Relaxed structures: P-3m1 MgBe2N2(0001) on P63/mmc MoTe2(0001)

4 cells of MgBe2N2(0001) on 3 of MoTe2(0001), with [2-1-10] along [1-100]; the film is strained by +4.5% and +4.5% in the plane and −1.2% along its normal. The learned potential PET-MAD placed the film on the substrate, for up to three pairs of terminations. DFT then relaxed up to 6 Å on each side of the interface, with the rest of the substrate held and the rest of the film rigid, and the same atoms of each slab alone.

The interface (32 Be, 16 Mg, 12 Mo, 32 N and 24 Te atoms), relaxed in r2SCAN+rVV10:
116
Lattice="0 6.1415 0 -5.3187 -3.0708 0 0 0 60.48" pbc="T T F"
Te -3.551 -2.047 7.046
Te -1.778 1.024 7.046
Te -0.005 4.094 7.046
Mo -1.78 -1.023 8.836
Mo -3.553 2.048 8.836
Mo -0.007 2.048 8.836
Te -3.552 -2.047 10.63
Te -1.779 1.024 10.63
Te -0.006 4.094 10.63
Te -1.773 -1.024 14.108
Te -3.546 2.047 14.108
Te 0 2.047 14.108
Mo -3.546 -2.047 15.903
Mo -1.773 1.024 15.903
Mo 0 4.094 15.903
Te -1.773 -1.024 17.698
Te -3.546 2.047 17.698
Te 0 2.047 17.698
Te -3.546 -2.047 21.227
Te -1.773 1.024 21.227
Te 0 4.094 21.227
Mo -1.773 -1.024 23.023
Mo -3.546 2.047 23.023
Mo 0 2.047 23.023
Te -3.546 -2.047 24.818
Te -1.773 1.024 24.818
Te 0 4.094 24.818
Te -1.79 -1.005 28.259
Te -3.561 2.059 28.254
Te -0.023 2.062 28.255
Mo -3.57 -2.034 30.04
Mo -0.014 4.108 30.046
Mo -1.792 1.043 30.056
Te -1.799 -1.023 31.829
Te -3.568 2.071 31.841
Te -0.01 2.069 31.843
Be -5.097 -0.51 34.944
Be -2.437 1.035 34.977
Be -5.089 2.566 34.977
Be -2.436 4.1 34.967
N -4.201 -2.046 35.304
N -1.544 -0.495 35.327
N -4.212 1.025 35.311
N -1.555 2.567 35.306
Mg -3.324 -0.505 36.742
Mg -0.662 1.031 36.745
Mg -3.32 2.568 36.749
Mg -0.661 4.099 36.742
N -5.095 -0.506 38.131
N -2.436 1.032 38.133
N -5.093 2.566 38.132
N -2.435 4.101 38.132
Be -4.208 -2.04 38.616
Be -1.549 -0.505 38.614
Be -4.208 1.031 38.616
Be -1.549 2.566 38.616
Be -5.094 -0.504 39.864
Be -2.435 1.031 39.864
Be -5.094 2.566 39.864
Be -2.435 4.102 39.864
N -4.209 -2.041 40.35
N -1.55 -0.505 40.35
N -4.209 1.03 40.35
N -1.55 2.566 40.35
Mg -3.322 -0.505 41.733
Mg -0.662 1.03 41.733
Mg -3.322 2.566 41.733
Mg -0.662 4.101 41.733
N -5.094 -0.504 43.116
N -2.435 1.031 43.116
N -5.094 2.567 43.116
N -2.435 4.102 43.116
Be -4.208 -2.04 43.602
Be -1.549 -0.504 43.602
Be -4.208 1.031 43.602
Be -1.549 2.567 43.602
Be -5.094 -0.504 44.855
Be -2.435 1.031 44.855
Be -5.094 2.566 44.855
Be -2.435 4.102 44.855
N -4.209 -2.041 45.342
N -1.55 -0.505 45.342
N -4.209 1.03 45.342
N -1.55 2.566 45.342
Mg -3.322 -0.505 46.724
Mg -0.662 1.03 46.724
Mg -3.322 2.566 46.724
Mg -0.662 4.101 46.724
N -5.094 -0.504 48.107
N -2.435 1.031 48.107
N -5.094 2.567 48.107
N -2.435 4.102 48.107
Be -4.208 -2.04 48.594
Be -1.549 -0.504 48.594
Be -4.208 1.031 48.594
Be -1.549 2.567 48.594
Be -5.097 -0.505 49.841
Be -2.437 1.031 49.841
Be -5.097 2.566 49.841
Be -2.437 4.102 49.841
N -4.211 -2.042 50.321
N -1.552 -0.506 50.321
N -4.211 1.029 50.321
N -1.552 2.564 50.321
Mg -3.321 -0.504 51.71
Mg -0.662 1.031 51.71
Mg -3.321 2.566 51.71
Mg -0.662 4.102 51.71
N -5.096 -0.503 53.152
N -2.437 1.032 53.152
N -5.096 2.567 53.152
N -2.437 4.103 53.152
Be -4.209 -2.039 53.485
Be -1.549 -0.503 53.485
Be -4.209 1.032 53.485
Be -1.549 2.567 53.485

The strained slab of P-3m1 MgBe2N2(0001) alone (32 Be, 16 Mg and 32 N atoms), relaxed in r2SCAN+rVV10:
80
Lattice="0 6.1415 0 -5.3187 -3.0708 0 0 0 32" pbc="T T F"
Be -5.097 -0.504 6.742
Be -2.438 1.032 6.743
Be -5.097 2.568 6.742
Be -2.438 4.103 6.743
N -4.211 -2.039 7.075
N -1.551 -0.503 7.075
N -4.211 1.032 7.075
N -1.551 2.567 7.075
Mg -3.324 -0.503 8.515
Mg -0.665 1.032 8.515
Mg -3.324 2.567 8.515
Mg -0.665 4.103 8.514
N -5.097 -0.503 9.901
N -2.438 1.032 9.901
N -5.097 2.567 9.901
N -2.438 4.103 9.901
Be -4.211 -2.039 10.387
Be -1.552 -0.503 10.387
Be -4.211 1.032 10.387
Be -1.552 2.568 10.387
Be -5.097 -0.503 11.634
Be -2.437 1.033 11.634
Be -5.097 2.568 11.634
Be -2.437 4.103 11.634
N -4.212 -2.039 12.121
N -1.552 -0.504 12.121
N -4.212 1.032 12.121
N -1.552 2.567 12.121
Mg -3.324 -0.503 13.503
Mg -0.665 1.032 13.503
Mg -3.324 2.567 13.503
Mg -0.665 4.103 13.503
N -5.097 -0.503 14.886
N -2.437 1.033 14.886
N -5.097 2.568 14.886
N -2.437 4.104 14.886
Be -4.211 -2.038 15.373
Be -1.551 -0.503 15.373
Be -4.211 1.033 15.373
Be -1.551 2.568 15.373
Be -5.097 -0.503 16.626
Be -2.437 1.033 16.626
Be -5.097 2.568 16.626
Be -2.437 4.103 16.626
N -4.212 -2.039 17.112
N -1.552 -0.504 17.112
N -4.212 1.032 17.112
N -1.552 2.567 17.112
Mg -3.324 -0.503 18.494
Mg -0.665 1.032 18.494
Mg -3.324 2.567 18.494
Mg -0.665 4.103 18.494
N -5.097 -0.503 19.878
N -2.437 1.033 19.878
N -5.097 2.568 19.878
N -2.437 4.104 19.878
Be -4.211 -2.038 20.364
Be -1.551 -0.503 20.364
Be -4.211 1.033 20.364
Be -1.551 2.568 20.364
Be -5.099 -0.503 21.611
Be -2.44 1.032 21.611
Be -5.099 2.568 21.611
Be -2.44 4.103 21.611
N -4.214 -2.04 22.091
N -1.554 -0.505 22.091
N -4.214 1.03 22.091
N -1.554 2.566 22.091
Mg -3.324 -0.503 23.481
Mg -0.664 1.032 23.481
Mg -3.324 2.568 23.481
Mg -0.664 4.103 23.481
N -5.099 -0.502 24.922
N -2.439 1.034 24.922
N -5.099 2.569 24.922
N -2.439 4.104 24.922
Be -4.211 -2.037 25.256
Be -1.552 -0.502 25.256
Be -4.211 1.034 25.256
Be -1.552 2.569 25.256
